Relaxed structures from a DFT study of these cases:
- cleavage on the (110) plane of InSb (F-43m)
- the (110) surface of InSb (F-43m); cut between atomic planes 2.32 Å apart, with In and Sb outermost on both sides

They can include metastable forms, forms that only their symmetry keeps from distorting, and reference structures, such as a clean host or a free molecule. Many lattices were held, and may come from another functional. Learned potentials proposed many of the starting structures, and made any amorphous part.

A slab (8 In and 8 Sb atoms), relaxed in r2SCAN with the first 4 atoms held:
16
Lattice="4.6375 0 0 0 6.5584 0 0 0 28.7" pbc="T T F"
In 0 0 13.206
Sb 2.319 1.64 13.206
In 2.319 3.279 15.525
Sb 0 4.919 15.525
Sb 4.624 5.142 5.969
In 2.308 3.774 6.803
In 4.631 6.533 8.461
Sb 2.313 1.623 8.61
In 2.317 3.303 10.915
Sb 4.637 4.95 10.855
In 0.013 0.023 17.817
Sb 2.33 1.673 17.878
Sb 0.002 4.902 20.123
In 2.318 3.253 20.271
In 0.008 0.494 21.929
Sb 2.327 1.864 22.765

The crystal (InSb), relaxed in PBEsol with the lattice free:
{"group": "F-43m", "cell": {"a": 6.518}, "sites": [["In", "4a", 0, 0, 0], ["Sb", "4c", 0.25, 0.25, 0.25]]}
